Relaxed point defects in ZnCdO2 (Pna21)

Each is one defect in a periodic cell, named by the atoms that it adds and removes. Nearby atoms may have rearranged, and its site needn't be the most stable one. Unless it was free, the lattice is the bulk crystal's, which may come from another functional.

One Cd vacancy (Cd15O32Zn16, charge -2), relaxed in r2SCAN:
63
Lattice="-5.8959 -6.8912 5.4522 5.8959 -6.8912 5.4522 -5.8959 6.8912 5.4522" pbc="T T T"
O 0.597 -2.489 2.179
O -2.337 -0.977 2.251
Zn -0.374 -0.854 2.709
O -3.56 -5.881 4.701
O -3.331 -2.688 4.692
O -0.357 -0.763 4.69
O -0.604 -4.438 4.943
O -3.533 1.006 4.934
O 2.367 -5.913 4.962
Zn -5.393 -6.015 5.415
Zn -2.555 -4.356 5.448
Cd -2.421 -0.847 5.441
Zn -2.496 2.619 5.443
Cd -5.343 4.279 5.405
Zn 0.447 -6.025 5.451
Zn 3.429 -4.311 5.482
Cd -5.37 -2.606 5.486
Cd 0.517 -2.617 5.492
Zn -5.441 0.867 5.455
O -5.638 -6.184 7.3
O -2.598 -4.128 7.344
O 0.423 -6.159 7.415
O 3.371 -4.164 7.441
O -5.532 0.726 7.418
O -2.628 2.673 7.406
O 0.63 -9.369 7.611
O -2.264 -7.988 7.683
O 0.588 -2.523 7.707
O -5.319 -2.435 7.702
O -2.378 -0.986 7.658
Zn -0.421 -7.769 8.15
Cd -6.292 -4.364 8.147
Cd -0.653 -4.383 8.144
Zn -3.401 -9.45 8.157
Zn 2.508 -9.457 8.187
Cd 2.476 -6.013 8.163
Zn -3.398 -2.618 8.168
Zn -6.423 -0.865 8.168
Zn -0.469 -0.918 8.178
Cd -3.478 0.827 8.194
Cd -6.403 2.589 8.189
O -3.344 -9.642 10.133
O -0.312 -7.642 10.126
O -3.308 -2.667 10.147
O -9.165 -2.635 10.149
O -0.356 -0.76 10.129
O -6.328 -0.707 10.137
O -0.59 -11.299 10.345
O -6.495 -4.416 10.375
O -0.587 -4.435 10.375
Cd -2.447 -7.706 10.653
O -3.551 -5.897 10.827
Cd -5.394 -2.56 10.843
Zn -5.469 -6.021 10.892
Zn -2.499 -4.288 10.889
Cd -2.376 -0.841 10.946
Cd -8.398 -0.701 11.031
O -5.666 -6.164 12.875
O -2.516 -4.112 12.877
O -2.354 -7.912 12.963
Cd -3.495 -6.048 13.347
Zn -3.37 -9.444 13.628
Cd -6.449 -4.258 13.585

One interstitial O atom (Cd16O33Zn16, charge -1, atomic moments summing to 0.9 μB), relaxed in r2SCAN:
65
Lattice="-5.8959 -6.8912 5.4522 5.8959 -6.8912 5.4522 -5.8959 6.8912 5.4522" pbc="T T T"
O 0.568 -2.513 2.116
Zn -0.488 -0.913 2.582
O -0.336 -0.723 4.52
O -3.37 -2.739 4.561
O -3.539 -5.889 4.863
O -3.551 0.985 4.864
O -0.639 -4.403 4.955
O 2.301 -5.85 5.061
Cd -2.448 -0.828 5.244
Cd -5.313 4.222 5.335
Zn -5.436 -6.033 5.389
Cd -5.363 -2.63 5.416
Zn -5.466 0.874 5.389
Zn -2.467 2.539 5.449
Zn 0.395 -5.985 5.49
Zn -2.555 -4.267 5.485
Zn 3.398 -4.282 5.473
Cd 0.421 -2.52 5.569
O -1.625 -2.058 6.821
O -5.556 -6.178 7.341
O 0.303 -6.138 7.449
O -2.749 -4.371 7.443
O 3.441 -4.204 7.437
O -5.609 0.8 7.358
O -2.586 2.731 7.404
O 3.494 -7.897 7.536
O 0.536 -9.372 7.602
O -5.241 -2.433 7.622
O -2.368 -7.922 7.66
O -8.185 -0.997 7.659
O 0.775 -2.535 7.795
Cd 2.408 -6.031 8.047
Zn 2.449 -9.489 8.066
Cd -0.635 -4.224 8.066
Zn -3.295 -2.572 8.111
Zn -3.458 -9.471 8.178
Zn -0.472 -7.778 8.171
Cd -3.563 -6.181 8.248
Cd -6.292 -4.299 8.16
Zn -0.504 -0.974 8.154
Zn -6.288 -0.854 8.158
Cd -6.515 2.638 8.204
Cd -3.661 1.074 8.27
O -2.536 -0.73 8.415
O -3.418 -9.621 10.149
O -0.368 -7.662 10.135
O -3.337 -2.819 10.116
O -0.276 -0.788 10.135
O -6.248 -0.712 10.125
O -9.095 -2.701 10.191
O -0.617 -11.329 10.341
O -0.614 -4.452 10.3
O -6.469 -4.456 10.376
O -3.541 -6.003 10.451
Cd -2.423 -0.869 10.734
Cd -5.366 -2.592 10.834
Cd -2.412 -7.829 10.903
Zn -5.468 -6.074 10.881
Zn -2.496 -4.382 10.874
Cd -8.313 -0.789 10.9
O -5.587 -6.232 12.837
O -2.634 -4.236 12.831
Cd -3.515 -6.109 13.564
Cd -6.419 -4.346 13.575
Zn -3.254 -9.503 13.683

One interstitial Cd atom (Cd17O32Zn16, charge +2), relaxed in r2SCAN:
65
Lattice="-5.8959 -6.8912 5.4522 5.8959 -6.8912 5.4522 -5.8959 6.8912 5.4522" pbc="T T T"
O 0.608 -2.443 2.288
Zn -0.471 -0.833 2.672
O -3.511 3.886 4.459
O -3.369 -2.581 4.637
O -0.349 -0.679 4.633
O 2.475 -5.955 4.802
O -3.43 -5.912 4.853
O -0.613 -4.482 5.005
O -3.539 0.942 4.952
Zn -2.552 -4.116 5.328
Cd 0.517 -2.572 5.289
Zn -5.357 -6.027 5.429
Zn 0.674 -5.986 5.358
Zn 3.484 -4.364 5.357
Zn -2.489 2.536 5.428
Cd -5.363 -2.624 5.541
Cd -2.364 -0.827 5.462
Zn -5.425 0.897 5.493
Cd -5.384 4.237 5.556
Cd -1.746 -6.329 6.437
O 3.31 -4.3 7.304
O -5.511 -6.126 7.382
O 0.318 -6.142 7.389
O -2.587 -4.299 7.374
O -2.584 2.797 7.367
O 0.544 -2.431 7.495
O -5.498 0.762 7.458
O 0.603 -9.315 7.602
O 3.547 -7.834 7.585
O -8.267 -1.03 7.715
O -2.325 -1.04 7.669
O -5.292 -2.479 7.753
O -2.344 -7.717 7.995
Cd -3.38 0.863 8.036
Zn 2.494 -9.392 8.122
Cd -6.481 -4.3 8.146
Zn -6.289 -0.849 8.15
Zn -3.363 -9.392 8.176
Cd 2.404 -6.071 8.201
Cd -0.488 -4.184 8.232
Zn -3.368 -2.619 8.174
Zn -0.426 -0.877 8.198
Cd -6.383 2.593 8.217
Zn -0.346 -7.821 8.363
Cd -3.706 -5.939 8.523
Cd -8.584 -1.104 10.026
O -3.282 -9.64 10.144
O -3.306 -2.722 10.131
O -0.226 -0.782 10.148
O -6.381 -0.645 10.192
O -0.314 -7.643 10.279
O -0.504 -11.335 10.363
O -0.612 -4.451 10.394
O -6.493 -4.379 10.361
O -3.56 -5.898 10.684
Cd -5.381 -2.532 10.839
Cd -2.319 -0.88 10.824
Cd -2.408 -7.778 10.868
Zn -5.541 -5.984 10.965
Zn -2.472 -4.262 10.973
O -5.62 -6.115 12.911
O -2.521 -4.108 12.928
Zn -3.495 -9.625 13.354
Cd -3.516 -5.962 13.396
Cd -6.435 -4.216 13.614

One interstitial Zn atom (Cd16O32Zn17, charge +2), relaxed in r2SCAN:
65
Lattice="-5.8959 -6.8912 5.4522 5.8959 -6.8912 5.4522 -5.8959 6.8912 5.4522" pbc="T T T"
O 0.58 -2.433 2.323
Zn -0.543 -0.843 2.727
O -3.496 3.963 4.572
O -3.413 -2.559 4.655
O -0.368 -0.713 4.684
O 2.438 -5.907 4.86
O -3.599 0.938 4.868
O -0.65 -4.482 4.972
O -3.355 -5.942 5.077
Zn 0.601 -6.011 5.333
Zn -2.577 -4.088 5.306
Cd 0.545 -2.61 5.305
Zn 3.458 -4.303 5.379
Zn -2.526 2.49 5.42
Zn -5.364 -6.019 5.463
Cd -5.44 -2.561 5.489
Cd -2.402 -0.795 5.467
Zn -5.467 0.861 5.466
Cd -5.412 4.301 5.581
Zn -1.704 -6.006 6.558
O 0.148 -6.082 7.349
O 3.249 -4.226 7.331
O -5.596 -6.143 7.404
O -2.536 -4.333 7.393
O -5.512 0.717 7.433
O -2.605 2.774 7.37
O -2.362 -7.703 7.489
O 0.567 -2.421 7.516
O 0.565 -9.319 7.618
O 3.485 -7.83 7.584
O -5.29 -2.508 7.704
O -2.344 -1.038 7.679
O -8.253 -1.006 7.83
Zn -3.368 -9.375 8.136
Zn 2.459 -9.403 8.134
Cd 2.318 -6.045 8.107
Cd -3.419 0.858 8.089
Zn -0.466 -7.811 8.241
Cd -6.519 -4.294 8.157
Zn -3.379 -2.643 8.169
Zn -6.293 -0.887 8.203
Zn -0.434 -0.861 8.174
Cd -6.406 2.57 8.163
Cd -0.481 -4.109 8.348
Cd -3.719 -6.056 8.422
O -3.243 -9.556 10.092
O -3.275 -2.741 10.129
O -0.256 -0.743 10.132
O -0.443 -7.612 10.163
O -6.272 -0.714 10.19
O -0.522 -11.333 10.374
O -6.516 -4.423 10.378
O -0.626 -4.424 10.49
Cd -8.391 -1.165 10.547
O -3.565 -5.92 10.557
Cd -2.347 -0.862 10.812
Cd -5.341 -2.613 10.857
Cd -2.445 -7.751 11.046
Zn -5.506 -6.009 10.98
Zn -2.521 -4.313 11.012
O -5.539 -6.115 12.931
O -2.597 -4.165 12.974
Zn -3.473 -9.529 13.519
Cd -6.449 -4.25 13.613
Cd -3.493 -6.025 13.676

O in place of one Cd atom (Cd15O33Zn16, charge -2), loosely relaxed in r2SCAN:
64
Lattice="-5.8959 -6.8912 5.4522 5.8959 -6.8912 5.4522 -5.8959 6.8912 5.4522" pbc="T T T"
O 0.599 -2.497 2.222
O -2.327 -0.994 2.296
Zn -0.363 -0.865 2.74
O -3.571 -5.9 4.704
O -3.329 -2.698 4.686
O -0.361 -0.787 4.713
O -0.609 -4.469 4.893
O -3.539 1.01 4.922
O 2.381 -5.928 4.988
Zn -2.543 -4.379 5.333
Zn -5.422 -6.029 5.389
Zn 0.451 -6.043 5.433
Cd -2.433 -0.838 5.413
Zn -2.505 2.619 5.439
Zn 3.434 -4.319 5.503
Cd 0.498 -2.654 5.484
Cd -5.372 -2.607 5.471
Zn -5.426 0.856 5.498
Cd -5.325 4.316 5.453
O -2.554 -3.848 7.225
O -5.704 -6.206 7.267
O 0.461 -6.194 7.391
O -2.637 2.66 7.399
O 3.382 -4.159 7.458
O -5.523 0.69 7.456
O 0.625 -9.379 7.647
O -2.38 -0.941 7.628
O -2.232 -8.074 7.677
O 0.574 -2.55 7.705
O -5.352 -2.441 7.686
Cd -6.444 2.576 8.104
Zn -3.405 -9.48 8.182
Zn 2.509 -9.48 8.172
Zn -0.418 -7.763 8.164
Cd 2.505 -6.018 8.156
Cd -6.268 -4.386 8.163
Zn -3.474 -2.455 8.227
Zn -6.457 -0.879 8.189
Zn -0.479 -0.935 8.167
Cd -3.479 0.849 8.229
O -2.651 -4.988 8.277
Cd -0.496 -4.431 8.258
O -0.309 -7.63 10.139
O -0.376 -0.775 10.115
O -3.354 -9.666 10.154
O -9.166 -2.63 10.153
O -3.343 -2.629 10.16
O -6.34 -0.726 10.151
O -0.593 -11.298 10.345
O -6.499 -4.431 10.385
O -0.547 -4.412 10.498
Cd -2.448 -7.727 10.653
Zn -2.539 -4.349 10.707
Zn -5.492 -6.042 10.917
O -3.579 -5.954 10.891
Cd -5.421 -2.571 10.892
Cd -2.363 -0.852 11
Cd -8.403 -0.702 11.065
O -2.545 -4.104 12.794
O -5.681 -6.17 12.899
O -2.372 -7.918 12.969
Cd -3.496 -6.033 13.319
Zn -3.376 -9.445 13.636
Cd -6.465 -4.262 13.586

O in place of one Cd atom (Cd15O33Zn16, charge -4), loosely relaxed in r2SCAN:
64
Lattice="-5.8959 -6.8912 5.4522 5.8959 -6.8912 5.4522 -5.8959 6.8912 5.4522" pbc="T T T"
O 0.563 -2.51 2.071
O -2.403 -0.961 2.321
Zn -0.438 -0.952 2.759
O -3.523 -2.737 4.512
O -0.554 -4.604 4.611
O -0.4 -0.876 4.722
O -3.521 -5.861 4.757
O -3.506 0.896 4.955
O 2.355 -5.877 5.079
Zn -2.464 -4.279 5.2
Cd -5.347 4.187 5.259
Zn 0.421 -6.068 5.444
Zn -5.392 -6.023 5.374
Zn -5.431 0.81 5.411
Zn -2.477 2.519 5.445
Cd -5.434 -2.646 5.517
Cd -2.472 -1.065 5.545
Zn 3.43 -4.28 5.597
Cd 0.34 -2.806 5.644
O -1.799 -3.142 6.61
O -5.773 -6.322 7.219
O 0.346 -6.133 7.429
O -5.518 0.654 7.374
O -2.669 2.678 7.413
O 3.562 -4.19 7.535
O 0.503 -9.366 7.566
O -2.352 -7.987 7.735
O -5.223 -2.44 7.692
O -2.409 -0.842 7.802
O 0.68 -2.597 7.88
Cd -6.489 2.557 7.887
Zn 2.413 -9.457 8.032
Cd -0.988 -4.496 8.148
Zn -3.49 -9.476 8.193
Zn -0.488 -7.771 8.153
Cd 2.458 -5.948 8.173
Zn -3.238 -2.607 8.214
Zn -0.477 -1.02 8.176
Zn -6.379 -0.92 8.182
Cd -5.642 -4.541 8.299
Cd -3.555 0.898 8.314
O -3.219 -4.532 8.616
O -0.377 -7.688 10.125
O -0.291 -0.787 10.118
O -3.475 -9.706 10.184
O -9.106 -2.697 10.206
O -6.374 -0.754 10.156
O -0.633 -11.332 10.322
O -3.318 -2.439 10.299
O -6.457 -4.507 10.427
O -0.635 -4.517 10.398
Zn -2.726 -4.365 10.608
Cd -2.496 -7.809 10.694
Cd -5.403 -2.597 10.808
Zn -5.542 -6.173 10.985
O -3.631 -6.068 11.019
Cd -2.258 -0.725 11.031
Cd -8.428 -0.75 11.063
O -2.637 -4.117 12.718
O -2.317 -7.936 13.018
O -5.69 -6.21 12.969
Cd -3.488 -6.069 13.361
Cd -6.486 -4.288 13.57
Zn -3.272 -9.513 13.668

O in place of one Cd atom (Cd15O33Zn16, charge -1, atomic moments summing to 0.9 μB), loosely relaxed in r2SCAN:
64
Lattice="-5.8959 -6.8912 5.4522 5.8959 -6.8912 5.4522 -5.8959 6.8912 5.4522" pbc="T T T"
O 0.605 -2.495 2.221
O -2.296 -0.981 2.283
Zn -0.32 -0.825 2.721
O -3.564 -5.913 4.7
O -3.328 -2.686 4.731
O -0.353 -0.748 4.694
O 2.374 -5.945 4.95
O -3.555 1.019 4.942
O -0.586 -4.437 4.986
Zn -2.519 -4.381 5.196
Zn 0.463 -6.06 5.424
Zn -5.403 -6.018 5.427
Cd -2.417 -0.811 5.412
Zn -2.503 2.628 5.447
Zn 3.417 -4.338 5.493
Cd -5.402 -2.591 5.461
Cd 0.536 -2.589 5.464
Zn -5.451 0.875 5.487
Cd -5.343 4.304 5.458
O -5.519 -6.169 7.33
O -2.733 -4.034 7.264
O 0.429 -6.184 7.392
O 3.335 -4.19 7.448
O -5.53 0.701 7.444
O -2.624 2.655 7.406
O -2.381 -1.019 7.629
O 0.652 -9.375 7.656
O -2.244 -8.052 7.685
O -5.375 -2.451 7.681
O 0.568 -2.503 7.688
O -2.693 -5.141 8.062
Cd -6.336 -4.388 8.146
Zn -3.395 -9.482 8.178
Zn 2.53 -9.455 8.199
Zn -0.421 -7.777 8.161
Cd 2.478 -6.049 8.182
Cd -0.405 -4.376 8.202
Zn -6.468 -0.874 8.18
Zn -0.484 -0.896 8.19
Cd -3.462 0.823 8.185
Cd -6.38 2.572 8.189
Zn -3.543 -2.423 8.269
O -3.331 -9.664 10.147
O -0.314 -7.616 10.128
O -9.192 -2.639 10.147
O -0.37 -0.759 10.138
O -6.342 -0.727 10.142
O -3.332 -2.677 10.173
O -0.594 -11.309 10.373
O -6.508 -4.412 10.369
O -0.596 -4.415 10.387
Cd -2.451 -7.713 10.635
Zn -5.479 -6.005 10.898
O -3.564 -5.909 10.884
Zn -2.511 -4.309 10.896
Cd -5.429 -2.568 10.9
Cd -2.375 -0.854 10.986
Cd -8.405 -0.729 11.056
O -2.376 -7.926 12.949
O -5.696 -6.153 12.881
O -2.509 -4.127 12.909
Cd -3.518 -6.071 13.33
Zn -3.366 -9.451 13.632
Cd -6.459 -4.251 13.614

O in place of one Cd atom (Cd15O33Zn16, charge -3, atomic moments summing to 0.9 μB), loosely relaxed in r2SCAN:
64
Lattice="-5.8959 -6.8912 5.4522 5.8959 -6.8912 5.4522 -5.8959 6.8912 5.4522" pbc="T T T"
O 0.571 -2.489 2.139
O -2.359 -0.968 2.25
Zn -0.417 -0.899 2.759
O -3.466 -2.727 4.502
O -3.543 -5.892 4.722
O -0.576 -4.552 4.683
O -0.427 -0.866 4.736
O 2.34 -5.878 5.028
O -3.488 0.878 4.979
Zn -2.504 -4.323 5.204
Zn 0.417 -6.069 5.421
Zn -5.39 -6.018 5.426
Zn -5.41 0.806 5.441
Cd -5.329 4.259 5.355
Zn 3.396 -4.286 5.537
Cd -5.387 -2.627 5.5
Zn -2.513 2.533 5.464
Cd 0.371 -2.765 5.585
Cd -2.469 -1.08 5.595
O -2.009 -3.298 6.751
O -5.665 -6.251 7.298
O 0.382 -6.167 7.4
O -5.525 0.64 7.401
O -2.649 2.685 7.424
O 3.414 -4.205 7.498
O 0.539 -9.389 7.564
O -2.32 -7.993 7.732
O -5.237 -2.504 7.707
O 0.633 -2.566 7.797
O -2.421 -0.897 7.831
Cd -6.453 2.558 7.936
Zn 2.451 -9.454 8.018
Zn -0.456 -7.79 8.142
Zn -3.464 -9.466 8.193
Cd 2.44 -6.033 8.207
Cd -6.218 -4.424 8.176
Cd -0.737 -4.443 8.189
Zn -3.269 -2.708 8.229
Zn -0.487 -0.978 8.187
Zn -6.385 -0.939 8.174
Cd -3.533 0.882 8.264
O -2.914 -4.635 8.701
O -0.343 -7.678 10.118
O -6.378 -0.754 10.142
O -0.304 -0.762 10.132
O -3.45 -9.67 10.177
O -9.121 -2.686 10.177
O -3.345 -2.515 10.261
O -0.626 -11.319 10.37
O -6.509 -4.491 10.392
O -0.549 -4.476 10.474
Cd -2.476 -7.759 10.632
Zn -2.618 -4.352 10.691
Cd -5.431 -2.611 10.805
Zn -5.552 -6.128 10.931
O -3.633 -6.01 10.936
Cd -2.318 -0.755 10.955
Cd -8.42 -0.744 11.069
O -2.599 -4.136 12.727
O -5.684 -6.199 12.922
O -2.319 -7.951 12.967
Cd -3.491 -6.084 13.332
Cd -6.468 -4.292 13.606
Zn -3.333 -9.472 13.652

O in place of one Cd atom (Cd15O33Zn16, charge +1, atomic moments summing to 0.9 μB), loosely relaxed in r2SCAN:
64
Lattice="-5.8959 -6.8912 5.4522 5.8959 -6.8912 5.4522 -5.8959 6.8912 5.4522" pbc="T T T"
O 0.628 -2.465 2.15
O -2.301 -0.894 2.233
Zn -0.494 -1.098 2.827
O -3.277 -2.66 4.734
O -0.323 -0.73 4.693
O 2.362 -5.919 4.907
O -0.582 -4.389 5.045
O -3.536 0.993 4.986
Zn -2.517 -4.36 5.234
Zn -5.305 -5.965 5.259
Zn 0.468 -6.035 5.439
Zn 3.402 -4.333 5.443
Cd -5.363 -2.562 5.436
Cd -5.346 4.243 5.372
Cd 0.583 -2.565 5.549
Cd -2.384 -0.806 5.494
Zn -5.462 0.88 5.457
Zn -2.493 2.601 5.477
O -4.907 -5.68 7.329
O -2.916 -4.353 7.339
O 0.369 -6.151 7.399
O 3.325 -4.213 7.413
O -5.53 0.74 7.419
O -2.588 2.68 7.436
O -2.255 -8.015 7.604
O -5.328 -2.41 7.649
O 0.652 -9.354 7.683
O -2.335 -1.091 7.7
O 0.534 -2.546 7.763
O -3.601 -5.568 7.858
Cd -0.657 -4.384 8.118
Cd -3.455 0.798 8.142
Zn -3.38 -9.459 8.163
Zn 2.537 -9.409 8.212
Zn -0.437 -7.763 8.151
Cd 2.384 -6.007 8.23
Cd -6.449 -4.204 8.187
Zn -6.422 -0.841 8.165
Cd -6.331 2.578 8.246
Zn -3.505 -2.532 8.257
Zn -0.443 -0.9 8.267
O -3.326 -9.631 10.124
O -0.327 -7.617 10.108
O -9.172 -2.691 10.133
O -6.271 -0.728 10.125
O -9.372 0.97 10.097
O -3.313 -2.703 10.172
O -0.619 -4.44 10.319
O -0.325 -0.71 10.25
O -0.567 -11.318 10.438
O -6.49 -4.42 10.369
Cd -2.424 -7.721 10.708
Zn -5.459 -5.989 10.93
O -3.534 -5.891 10.904
Cd -5.395 -2.571 10.922
Cd -8.347 -0.791 10.918
Cd -2.413 -0.834 10.911
Zn -2.471 -4.279 10.961
O -5.658 -6.168 12.92
O -2.458 -4.069 12.948
O -2.36 -7.948 12.999
Cd -3.454 -6.042 13.296
Zn -3.396 -9.473 13.627
Cd -6.427 -4.261 13.645

O in place of one Zn atom (Cd16O33Zn15, charge -2), loosely relaxed in r2SCAN:
64
Lattice="-5.8959 -6.8912 5.4522 5.8959 -6.8912 5.4522 -5.8959 6.8912 5.4522" pbc="T T T"
O 0.571 -2.561 2.245
O -2.362 -1.051 2.197
Zn -0.456 -0.948 2.748
O -3.139 -2.684 4.662
O -0.402 -0.749 4.715
O -0.529 -4.469 4.886
O -3.56 0.98 4.86
O 2.331 -5.948 5.027
O -3.201 -6.01 5.141
Zn -2.479 2.525 5.411
Zn 0.404 -6.068 5.489
Zn -2.423 -4.309 5.469
Zn 3.197 -4.262 5.513
Cd -5.188 -2.582 5.494
Cd 0.401 -2.602 5.462
Cd -2.425 -0.784 5.462
Zn -5.422 0.848 5.482
Cd -5.332 4.334 5.479
O -2.52 -4.125 7.44
O -5.5 0.691 7.439
O -2.628 2.662 7.372
O 0.319 -6.189 7.456
O 3.298 -4.199 7.453
O 0.634 -9.368 7.607
O -5.595 -6.228 7.605
O 0.595 -2.542 7.65
O -2.323 -7.967 7.725
O -5.287 -2.468 7.715
O -2.383 -0.955 7.656
Cd -3.506 -6.072 7.843
Cd 2.424 -6.107 8.099
Cd -6.381 -4.352 8.071
Zn -0.444 -0.912 8.134
Cd -6.505 2.52 8.125
Zn -3.409 -9.531 8.229
Zn 2.516 -9.544 8.163
Zn -0.433 -7.846 8.238
Zn -3.367 -2.565 8.24
Zn -6.395 -0.89 8.173
Cd -0.519 -4.329 8.289
Cd -3.477 0.857 8.266
O -1.095 -10.708 10.01
O -0.329 -0.881 10.022
O -9.191 -2.766 10.117
O -6.187 -0.799 10.127
O -3.468 -9.523 10.183
O -0.31 -7.664 10.194
O -3.486 -5.916 10.185
O -3.21 -2.697 10.19
O 0.201 -11.515 10.309
O -6.465 -4.438 10.387
O -0.577 -4.45 10.496
Zn -5.349 -6.046 10.765
Cd -5.279 -2.64 10.838
Cd -2.42 -7.721 10.867
Zn -2.517 -4.388 10.926
Cd -2.234 -0.79 10.898
Cd -8.216 -1.015 10.952
O -5.481 -6.244 12.743
O -2.689 -4.34 12.897
O -2.395 -7.837 13.11
Cd -6.366 -4.369 13.411
Zn -3.402 -9.446 13.618
Cd -3.671 -6.095 13.973

O in place of one Zn atom (Cd16O33Zn15, charge -4), loosely relaxed in r2SCAN:
64
Lattice="-5.8959 -6.8912 5.4522 5.8959 -6.8912 5.4522 -5.8959 6.8912 5.4522" pbc="T T T"
O 0.507 -2.603 2.227
Zn -0.541 -0.94 2.658
O -0.353 -0.635 4.609
O -2.95 -2.425 4.836
O 2.246 -5.954 4.958
O -3.575 1.06 5.012
O -0.453 -4.318 5.164
Zn -2.653 -4.341 5.311
Zn 0.306 -6.096 5.446
Cd -5.136 -2.66 5.376
Cd 0.402 -2.397 5.544
Zn -5.48 0.882 5.499
Zn -2.407 2.588 5.484
Cd -5.449 4.288 5.457
Zn 3.06 -4.29 5.557
Cd -2.276 -0.59 5.613
O -2.691 -4.238 7.332
O 0.285 -6.225 7.427
O -5.571 -6.263 7.472
O 3.034 -4.29 7.548
O -5.605 0.729 7.459
O -2.493 2.672 7.477
O 0.52 -9.382 7.591
O -5.321 -2.469 7.62
O 3.429 -8.007 7.657
Cd -6.516 -4.366 7.684
O -2.404 -7.948 7.757
O 0.54 -2.437 7.751
O -2.417 -0.952 7.781
Cd -0.595 -4.308 7.999
Cd -3.575 -6.091 8.121
Zn -3.44 -2.607 8.143
Zn -3.485 -9.551 8.184
Zn -0.473 -7.85 8.205
Zn -6.419 -0.931 8.208
Cd -3.554 0.885 8.211
Zn 2.393 -9.695 8.342
Cd 2.33 -6.222 8.26
Zn -0.478 -0.814 8.285
Cd -6.56 2.502 8.426
O 1.506 -11.239 9.45
O -8.258 0.816 10.004
O -3.53 -9.559 10.133
O -6.525 -4.452 10.14
O -3.261 -2.785 10.086
O -6.069 -0.926 10.135
O -0.279 -7.648 10.155
O -0.557 -4.474 10.234
O -9.238 -2.727 10.242
O -0.448 -0.821 10.178
O -3.472 -5.983 10.369
O -0.999 -10.854 10.74
Cd -2.34 -7.88 10.849
Zn -5.403 -5.934 10.807
Zn -2.42 -4.377 10.854
Cd -5.294 -2.803 10.896
Cd -2.454 -0.866 10.904
Cd -8.167 -0.999 10.999
O -5.658 -6.184 12.746
O -2.505 -4.211 12.766
O -2.402 -7.966 13.057
Zn -3.453 -9.481 13.727
Cd -3.596 -6.048 13.658
Cd -6.397 -4.398 14.031

O in place of one Zn atom (Cd16O33Zn15, charge -1, atomic moments summing to 0.9 μB), loosely relaxed in r2SCAN:
64
Lattice="-5.8959 -6.8912 5.4522 5.8959 -6.8912 5.4522 -5.8959 6.8912 5.4522" pbc="T T T"
O 0.577 -2.524 2.232
O -2.38 -1.043 2.207
Zn -0.47 -0.925 2.715
O -3.257 -2.724 4.651
O -0.378 -0.757 4.683
O -0.509 -4.428 4.868
O -3.557 0.958 4.878
O 2.339 -5.937 4.995
O -3.226 -5.963 5.085
O -5.696 -4.873 5.441
Cd 0.511 -2.589 5.405
Cd -2.417 -0.84 5.407
Zn -2.506 2.516 5.434
Zn 0.409 -6.044 5.475
Zn -2.393 -4.289 5.455
Zn 3.212 -4.284 5.512
Cd -5.231 -2.531 5.535
Zn -5.436 0.847 5.46
Cd -5.347 4.326 5.455
O 0.33 -6.176 7.441
O 3.319 -4.196 7.439
O -2.523 -4.116 7.42
O -5.521 0.7 7.418
O -2.635 2.665 7.408
O -5.633 -6.173 7.589
O 0.615 -2.526 7.599
O -2.374 -0.963 7.607
O 0.578 -9.392 7.654
O -2.342 -7.924 7.688
O -5.291 -2.459 7.729
Cd -3.522 -6.038 7.838
Zn 2.487 -9.534 8.139
Cd 2.421 -6.087 8.113
Zn -0.447 -0.923 8.119
Cd -6.497 2.544 8.101
Zn -3.41 -9.488 8.186
Zn -0.454 -7.806 8.213
Cd -6.405 -4.3 8.192
Cd -0.51 -4.3 8.248
Zn -3.362 -2.555 8.228
Zn -6.39 -0.875 8.184
Cd -3.496 0.818 8.231
O -0.354 -0.884 10.01
O -3.315 -9.553 10.147
O -9.192 -2.775 10.116
O -6.207 -0.775 10.135
O -0.842 -11.086 10.159
O -0.342 -7.675 10.175
O -3.512 -5.892 10.167
O -3.241 -2.68 10.178
O -0.583 -4.454 10.456
O -6.473 -4.429 10.466
Zn -5.359 -6.05 10.787
Cd -2.438 -7.661 10.872
Zn -2.517 -4.361 10.889
Cd -5.291 -2.601 10.868
Cd -8.258 -0.98 10.913
Cd -2.255 -0.796 10.899
O -5.469 -6.236 12.764
O -2.68 -4.305 12.862
O -2.381 -7.857 13.094
Cd -6.406 -4.384 13.357
Zn -3.402 -9.455 13.616
Cd -3.594 -6.098 13.89

O in place of one Zn atom (Cd16O33Zn15, charge -3, atomic moments summing to 0.9 μB), relaxed in r2SCAN:
64
Lattice="-5.8959 -6.8912 5.4522 5.8959 -6.8912 5.4522 -5.8959 6.8912 5.4522" pbc="T T T"
O 0.535 -2.59 2.223
Zn -0.516 -0.939 2.664
O -4.34 -4.502 4.052
O -0.366 -0.67 4.624
O -3.052 -2.436 4.813
O 2.25 -5.94 4.951
O -3.578 1.062 5.002
O -0.5 -4.337 5.126
Zn -2.6 -4.287 5.356
Cd -5.179 -2.664 5.402
Zn 0.335 -6.079 5.461
Zn 3.101 -4.281 5.538
Cd 0.432 -2.436 5.528
Zn -5.48 0.88 5.499
Zn -2.418 2.592 5.484
Cd -5.449 4.285 5.454
Cd -2.301 -0.607 5.589
O 0.303 -6.241 7.431
O -2.674 -4.223 7.356
O -5.549 -6.256 7.498
O 3.08 -4.277 7.518
O -5.6 0.719 7.463
O -2.49 2.666 7.47
O -5.328 -2.473 7.641
O 0.535 -9.454 7.678
O 3.452 -7.986 7.661
O -2.383 -7.936 7.749
O 0.548 -2.459 7.729
Cd -6.496 -4.37 7.76
O -2.412 -0.964 7.756
Cd -0.578 -4.326 8.034
Zn -3.456 -9.551 8.177
Zn -0.454 -7.866 8.214
Cd -3.554 -6.081 8.153
Zn -3.443 -2.596 8.167
Zn -6.412 -0.933 8.209
Cd -3.54 0.875 8.199
Zn 2.433 -9.661 8.318
Cd 2.352 -6.194 8.253
Zn -0.478 -0.843 8.265
Cd -6.521 2.52 8.372
O -8.429 0.871 9.983
O -3.494 -9.556 10.128
O -3.307 -2.739 10.118
O -0.281 -7.653 10.162
O -6.52 -4.429 10.166
O -9.243 -2.726 10.224
O -6.184 -0.876 10.166
O -0.429 -0.82 10.157
O -0.579 -4.475 10.261
O -3.49 -5.962 10.404
O -0.946 -10.918 10.679
Cd -2.347 -7.848 10.836
Zn -5.436 -5.944 10.792
Zn -2.447 -4.333 10.851
Cd -5.338 -2.745 10.935
Cd -2.42 -0.835 10.908
Cd -8.268 -0.963 11
O -5.663 -6.188 12.742
O -2.509 -4.193 12.776
O -2.392 -7.971 13.05
Cd -3.566 -6.079 13.492
Zn -3.449 -9.488 13.713
Cd -6.4 -4.47 14.019
